Relaxed structures from a DFT study of interstitial H in amorphous In-Ga-Zn oxide (In:Ga:Zn = 1:2:1)

They can include metastable forms and reference structures, such as a clean host or a free molecule. Learned potentials proposed many of the starting structures, and made any amorphous part.

A periodic cell (Ga36HIn18O99Zn18, charge -1), relaxed in HSE06:
172
Lattice="12.8631 0 0 0 12.8631 0 0 0 12.8631" pbc="T T T"
O 5.118 12.208 0.078
In 4.051 1.149 0.216
Ga 2.015 5.968 0.266
O 9.834 5.095 0.362
In 3.103 9.617 0.384
O 7.098 9.829 0.414
O 12.532 9.772 0.377
O 3.633 5.063 0.489
Zn 0.215 1.804 0.621
O 6.802 4.918 0.57
O 11.932 7.171 0.569
O 2.014 7.787 0.599
O 8.288 7.356 0.736
Ga 10.237 2.871 0.842
O 11.989 3.775 0.786
O 2.206 2.178 0.865
Ga 6.708 3.144 1.206
O 4.872 2.714 1.329
In 6.282 8.207 1.349
Ga 0.378 8.364 1.266
O 0.201 12.508 1.427
O 11.312 1.517 1.546
O 8.491 2.638 1.586
Ga 3.048 3.655 1.612
In 10.2 6.883 1.744
O 1.523 4.965 1.807
Ga 5.012 11.531 1.781
O 9.778 11.872 1.792
O 4.717 9.695 1.921
O 2.016 10.289 2.043
O 3.489 12.733 1.99
Ga 12.682 4.489 2.343
Ga 1.739 12.048 2.328
Ga 11.395 12.71 2.394
O 10.284 8.703 2.831
O 6.235 12.225 2.879
O 11.565 5.752 3.102
O 6.149 7.251 3.148
O 0.335 8.371 3.067
In 8.212 11.696 3.213
O 6.644 3.691 3.316
O 8.916 6.327 3.304
Zn 3.063 1.303 3.408
Zn 8.379 2.44 3.528
O 3.232 3.299 3.463
Zn 7.091 5.6 3.482
O 1.496 0.283 3.748
O 0.093 3.284 3.715
Zn 2.048 9.236 3.703
Ga 11.72 9.364 3.725
Zn 8.689 8.314 3.828
O 11.914 11.191 3.829
O 7.277 9.725 3.85
O 11.113 0.674 4.062
O 9.977 3.422 4.093
O 3.416 7.961 4.082
O 8.166 0.71 4.243
In 5.236 8.954 4.165
Ga 11.493 2.424 4.433
Ga 9.914 5.233 4.444
In 5.061 3.304 4.588
Zn 1.731 3.942 4.624
Zn 12.667 6.646 4.591
Zn 5.359 12.319 4.626
O 4.232 10.739 4.827
O 4.409 1.191 4.867
O 9.345 11.018 4.912
O 1.519 5.817 5.026
Zn 0.689 12.163 5.105
Ga 3.134 6.643 5.283
O 12.058 8.414 5.311
O 1.576 10.332 5.257
Ga 10.714 12.157 5.273
O 8.178 5.238 5.439
O 4.479 5.327 5.408
O 11.114 5.701 5.745
O 8.933 8.265 5.844
In 7.761 10.059 5.95
O 6.711 11.958 5.994
Ga 7.969 0.604 6.086
O 11.835 2.346 6.247
O 2.081 2.714 6.165
O 6.12 8.368 6.155
Ga 3.057 10.944 6.331
O 7.256 2.348 6.384
Ga 3.401 1.409 6.479
Zn 0.29 9.685 6.543
O 12.162 12.237 6.489
O 2.312 12.71 6.549
O 9.744 0.359 6.641
In 7.541 6.851 6.584
Zn 10.69 7.988 6.646
O 4.728 3.032 6.697
Zn 8.15 3.958 6.907
O 3.329 7.553 6.924
Ga 0.57 2.769 7.154
Ga 4.75 4.837 7.186
Ga 11.413 0.925 7.444
Ga 11.154 5.023 7.463
O 4.494 10.712 7.56
O 6.494 5.237 7.665
O 11.737 9.338 7.735
Ga 6.024 1.934 7.768
O 1.648 10.538 7.831
O 4.524 0.736 7.887
O 12.819 4.322 7.852
In 4.923 8.736 7.874
Ga 6.064 11.742 7.945
O 7.204 0.405 8.018
O 9.692 4.057 8.044
O 7.264 10.223 7.985
Ga 1.123 12.402 8.143
O 0.38 1.274 8.188
O 10.975 6.731 8.203
O 3.642 5.303 8.549
O 8.284 7.024 8.493
Ga 2.726 6.93 8.561
Zn 8.92 0.365 8.939
O 1.047 6.584 9.03
O 10.659 1.358 9.118
Zn 12.441 7.773 9.082
Ga 11.364 10.477 9.142
O 9.696 11.464 9.102
O 5.659 2.88 9.27
Ga 8.513 10.086 9.344
O 12.544 11.891 9.324
O 3.173 8.57 9.424
O 5.543 7.588 9.486
Ga 9.728 7.196 9.627
O 2.37 12.488 9.575
Ga 4.127 0.174 9.688
In 6.877 6.027 9.679
O 9.997 9.044 9.707
O 2.124 3.199 9.811
In 0.708 4.669 9.819
O 5.561 11.926 9.825
Zn 3.942 3.771 9.877
In 1.89 10.194 9.901
In 9.867 3.204 10.007
O 8.142 1.858 10.114
O 12.718 9.383 10.237
Zn 11.683 0.457 10.501
O 11.638 4.137 10.49
Zn 1.809 1.483 10.618
Ga 6.75 3.164 10.714
O 8.092 4.516 10.748
O 7.432 9.681 10.711
O 11.157 6.938 10.831
O 5.427 4.711 10.93
Ga 4.431 7.928 10.949
O 3.803 1.382 11.049
O 8.337 7.05 11.104
H 3.365 6.755 11.238
O 0.357 0.889 11.693
O 4.459 9.6 11.7
In 6.177 11 11.671
O 0.929 5.452 11.789
In 11.45 8.74 11.817
O 11.094 11.951 11.824
Ga 8.309 1.251 11.913
O 1.988 10.798 11.875
O 9.883 2.222 12.011
O 8.17 12.326 12.133
In 11.714 5.354 12.177
Ga 8.177 8.711 12.163
O 6.764 2.228 12.337
In 0.19 11.635 12.391
Ga 8.275 5.713 12.479
O 5.537 7.241 12.498
O 9.738 9.614 12.516
Ga 5.227 5.456 12.596
Ga 9.643 11.434 12.825

A periodic cell (Ga36HIn18O99Zn18, charge -1), relaxed in r2SCAN:
172
Lattice="12.8631 0 0 0 12.8631 0 0 0 12.8631" pbc="T T T"
O 12.552 9.744 0.14
O 5.215 12.368 0.112
In 3.998 1.206 0.194
O 9.791 5.095 0.415
Ga 1.953 5.971 0.378
In 3.11 9.645 0.357
O 7.182 9.905 0.412
O 3.593 5.085 0.486
O 11.933 7.18 0.499
O 2.017 7.808 0.53
Zn 0.192 1.832 0.637
O 6.76 5.008 0.643
O 8.262 7.399 0.748
O 11.982 3.772 0.847
O 2.169 2.214 0.894
Ga 10.234 2.878 0.931
Ga 6.676 3.162 1.229
Ga 0.355 8.414 1.171
O 4.833 2.769 1.323
In 6.242 8.302 1.25
O 0.179 12.474 1.445
O 11.318 1.516 1.613
O 8.457 2.601 1.582
Ga 3.041 3.677 1.65
In 10.213 6.903 1.725
Ga 5.013 11.608 1.769
O 9.812 11.842 1.804
O 1.529 4.993 1.926
O 4.714 9.757 1.901
O 2.001 10.282 2.023
O 3.466 12.755 1.97
Ga 1.733 12.044 2.333
Ga 12.672 4.484 2.406
Ga 11.403 12.706 2.455
O 10.258 8.748 2.76
O 6.233 12.242 2.907
O 6.014 7.237 2.972
O 0.314 8.407 2.97
Zn 7.05 5.635 3.075
O 11.547 5.777 3.094
In 8.226 11.7 3.205
O 6.653 3.72 3.266
O 8.872 6.318 3.284
Zn 3.051 1.315 3.428
Zn 8.381 2.435 3.539
O 3.241 3.308 3.498
Zn 1.986 9.218 3.701
Ga 11.705 9.336 3.708
O 1.496 0.28 3.756
O 0.124 3.273 3.759
Zn 8.68 8.31 3.764
O 7.274 9.707 3.784
O 11.936 11.16 3.895
O 10.029 3.389 3.953
O 11.136 0.633 4.145
In 5.211 8.961 4.086
O 3.375 7.983 4.164
O 8.162 0.714 4.253
Ga 9.919 5.191 4.405
Ga 11.516 2.399 4.461
In 5.09 3.336 4.598
Zn 5.352 12.319 4.645
Zn 1.751 3.95 4.67
Zn 12.656 6.567 4.679
O 4.428 1.197 4.859
O 4.242 10.733 4.857
O 9.352 11.023 4.911
O 1.538 5.813 5.109
Zn 0.722 12.113 5.111
O 12.002 8.321 5.228
O 1.556 10.287 5.284
Ga 3.137 6.667 5.385
Ga 10.797 12.054 5.379
O 8.323 5.119 5.483
O 4.486 5.342 5.456
O 11.201 5.529 5.681
O 8.931 8.232 5.774
In 7.773 10.034 5.906
O 6.185 8.299 6.011
O 6.716 11.936 6.002
Ga 8.017 0.575 6.099
O 2.101 2.704 6.193
O 11.824 2.461 6.3
O 7.32 2.345 6.387
Ga 3.038 10.91 6.354
Ga 3.419 1.39 6.479
In 7.604 6.757 6.492
O 12.288 12.41 6.542
O 2.333 12.699 6.547
Zn 10.662 8.205 6.627
Zn 0.338 9.444 6.607
O 9.785 0.317 6.671
O 4.766 3.018 6.707
Zn 8.272 3.894 6.96
O 3.449 7.534 7.064
Ga 0.612 2.804 7.22
Ga 4.788 4.818 7.221
H 0.836 7.972 7.238
O 11.378 9.917 7.254
Ga 11.404 1.016 7.45
Ga 11.233 5.029 7.427
O 4.474 10.682 7.61
O 6.546 5.218 7.654
In 5.113 8.743 7.735
Ga 6.068 1.928 7.756
O 1.647 10.549 7.845
O 4.576 0.703 7.866
O 0.037 4.392 7.898
Ga 6.053 11.758 7.929
O 7.246 0.395 8.012
O 7.201 10.145 7.959
O 9.762 4.147 8.131
O 11.145 6.833 8.077
Ga 1.056 12.405 8.1
O 0.379 1.322 8.277
O 8.352 6.975 8.438
O 3.756 5.26 8.646
Zn 12.836 7.709 8.624
Ga 2.866 6.893 8.712
Zn 8.905 0.37 9.019
Ga 11.311 10.514 8.973
O 10.643 1.378 9.133
O 9.621 11.477 9.208
O 5.715 2.882 9.261
Ga 8.479 10.05 9.321
O 1.249 6.51 9.372
Ga 9.85 7.169 9.436
O 5.607 7.621 9.406
O 12.551 11.851 9.399
O 2.358 12.529 9.544
In 6.918 5.996 9.65
O 10.006 9.021 9.561
Ga 4.125 0.172 9.677
O 2.158 3.128 9.716
O 3.181 8.444 9.804
O 5.601 11.97 9.82
Zn 3.975 3.648 9.9
In 0.755 4.592 9.917
O 12.675 9.225 9.912
In 1.827 10.162 9.883
In 9.887 3.217 10.064
O 8.155 1.844 10.177
Zn 11.677 0.484 10.504
Zn 1.77 1.429 10.513
O 11.7 4.048 10.562
Ga 6.771 3.155 10.731
O 7.37 9.689 10.691
O 8.124 4.5 10.782
O 10.875 6.801 10.901
Ga 4.762 8.321 10.867
O 3.827 1.437 11.008
O 5.435 4.708 10.95
O 8.073 7.064 11.14
In 11.468 8.671 11.595
O 0.368 0.925 11.702
In 6.337 11.209 11.703
O 4.609 9.855 11.784
O 2.003 10.814 11.835
O 0.927 5.346 11.911
O 11.087 12.058 11.87
Ga 8.34 1.299 12.005
O 9.914 2.253 12.074
Ga 8.195 8.727 12.133
In 11.689 5.314 12.213
O 8.201 12.361 12.184
O 6.757 2.259 12.371
O 5.197 7.311 12.425
O 9.78 9.616 12.372
In 0.196 11.686 12.366
Ga 8.267 5.743 12.47
Ga 5.188 5.474 12.592
Ga 9.686 11.413 12.834

A periodic cell (Ga36HIn18O99Zn18, charge -1), relaxed in HSE06:
172
Lattice="12.8631 0 0 0 12.8631 0 0 0 12.8631" pbc="T T T"
O 12.54 9.731 0.13
O 5.228 12.36 0.115
In 4.026 1.198 0.203
In 3.1 9.627 0.349
O 9.769 5.138 0.411
Ga 1.934 5.96 0.367
O 7.133 9.889 0.398
O 3.567 5.062 0.457
O 11.905 7.183 0.502
O 2.003 7.797 0.53
Zn 0.199 1.8 0.632
O 6.734 5.017 0.639
O 11.937 3.776 0.848
O 8.254 7.421 0.779
O 2.182 2.192 0.885
Ga 10.231 2.84 0.924
Ga 6.681 3.176 1.217
In 6.214 8.286 1.238
Ga 0.339 8.398 1.156
O 4.843 2.767 1.314
O 0.188 12.458 1.442
O 11.326 1.491 1.593
O 8.459 2.636 1.596
Ga 3.03 3.664 1.632
In 10.196 6.902 1.734
Ga 5.024 11.59 1.762
O 9.799 11.846 1.803
O 1.51 4.969 1.903
O 4.708 9.75 1.892
O 2.025 10.29 2.011
O 3.482 12.749 1.963
Ga 1.748 12.043 2.322
Ga 12.652 4.479 2.395
Ga 11.406 12.688 2.45
O 10.268 8.735 2.775
O 6.242 12.22 2.902
O 6.011 7.253 2.972
O 0.325 8.433 2.951
Zn 7.047 5.65 3.096
O 11.544 5.776 3.092
In 8.229 11.717 3.216
O 6.632 3.735 3.28
O 8.873 6.319 3.301
Zn 3.064 1.301 3.421
Zn 8.37 2.451 3.546
O 3.236 3.301 3.478
Zn 2.002 9.225 3.692
Ga 11.718 9.341 3.697
O 1.512 0.261 3.752
O 0.108 3.276 3.752
Zn 8.686 8.318 3.775
O 7.278 9.714 3.809
O 11.921 11.167 3.875
O 10.018 3.393 3.989
O 11.128 0.644 4.125
In 5.226 8.963 4.091
O 3.392 7.996 4.184
O 8.146 0.725 4.257
Ga 9.919 5.197 4.418
Ga 11.508 2.403 4.464
In 5.063 3.348 4.584
Zn 5.371 12.322 4.643
Zn 1.746 3.942 4.656
Zn 12.659 6.561 4.673
O 4.43 1.202 4.858
O 4.265 10.731 4.861
O 9.345 11.046 4.913
O 1.549 5.811 5.089
Zn 0.733 12.117 5.122
O 12.03 8.327 5.213
O 1.579 10.297 5.287
Ga 3.141 6.665 5.381
Ga 10.79 12.081 5.356
O 8.335 5.155 5.511
O 4.48 5.337 5.45
O 11.211 5.526 5.685
O 8.937 8.251 5.792
In 7.781 10.046 5.907
O 6.197 8.295 6.025
O 6.727 11.943 6.007
Ga 8.017 0.581 6.101
O 2.114 2.706 6.196
O 11.838 2.443 6.293
Ga 3.06 10.918 6.349
O 7.349 2.341 6.431
Ga 3.43 1.392 6.477
In 7.626 6.781 6.525
O 12.266 12.398 6.518
Zn 10.688 8.209 6.601
Zn 0.367 9.453 6.604
O 2.348 12.696 6.556
O 9.782 0.331 6.67
O 4.796 3.025 6.687
Zn 8.28 3.91 6.964
O 3.45 7.517 7.068
Ga 0.617 2.786 7.209
Ga 4.809 4.819 7.21
H 0.871 7.977 7.247
O 11.419 9.885 7.271
Ga 11.419 1.001 7.446
Ga 11.25 5.014 7.426
O 4.499 10.667 7.597
O 6.546 5.255 7.664
In 5.1 8.727 7.718
Ga 6.074 1.925 7.767
O 4.569 0.728 7.874
O 0.035 4.355 7.913
O 1.679 10.553 7.866
Ga 6.075 11.739 7.938
O 7.237 0.385 8.024
O 7.239 10.157 7.951
O 9.781 4.143 8.128
O 11.169 6.823 8.066
Ga 1.099 12.402 8.13
O 0.39 1.3 8.253
O 8.362 6.973 8.47
O 3.766 5.249 8.627
Zn 12.852 7.704 8.631
Ga 2.864 6.868 8.708
Zn 8.926 0.378 8.982
Ga 11.326 10.508 8.969
O 10.664 1.38 9.131
O 9.651 11.485 9.198
O 5.718 2.889 9.264
O 1.246 6.466 9.342
Ga 8.5 10.072 9.322
Ga 9.892 7.186 9.395
O 5.591 7.646 9.401
O 12.573 11.832 9.395
O 10.016 9.031 9.553
O 2.373 12.542 9.56
Ga 4.137 0.174 9.676
In 6.908 6.02 9.66
O 2.156 3.142 9.797
O 3.146 8.405 9.823
O 5.596 11.958 9.814
Zn 3.979 3.666 9.895
In 0.735 4.576 9.935
O 12.668 9.204 9.931
In 1.806 10.121 9.89
In 9.886 3.22 10.055
O 8.165 1.86 10.156
Zn 11.689 0.456 10.494
Zn 1.807 1.42 10.56
O 11.67 4.085 10.56
Ga 6.784 3.183 10.72
O 7.396 9.726 10.69
O 8.127 4.52 10.764
O 5.438 4.728 10.945
O 10.789 6.824 10.931
Ga 4.731 8.309 10.869
O 3.847 1.41 11.029
O 7.919 7.079 11.206
In 11.436 8.677 11.604
O 0.372 0.899 11.704
In 6.321 11.2 11.694
O 4.586 9.85 11.772
O 1.977 10.777 11.826
O 0.877 5.375 11.909
O 11.092 12.044 11.874
Ga 8.328 1.296 11.97
O 9.895 2.251 12.068
Ga 8.17 8.738 12.143
In 11.647 5.327 12.216
O 8.194 12.366 12.176
O 6.775 2.283 12.357
O 5.124 7.312 12.444
O 9.758 9.625 12.374
In 0.192 11.667 12.372
Ga 8.239 5.769 12.49
Ga 5.166 5.477 12.584
Ga 9.676 11.423 12.829
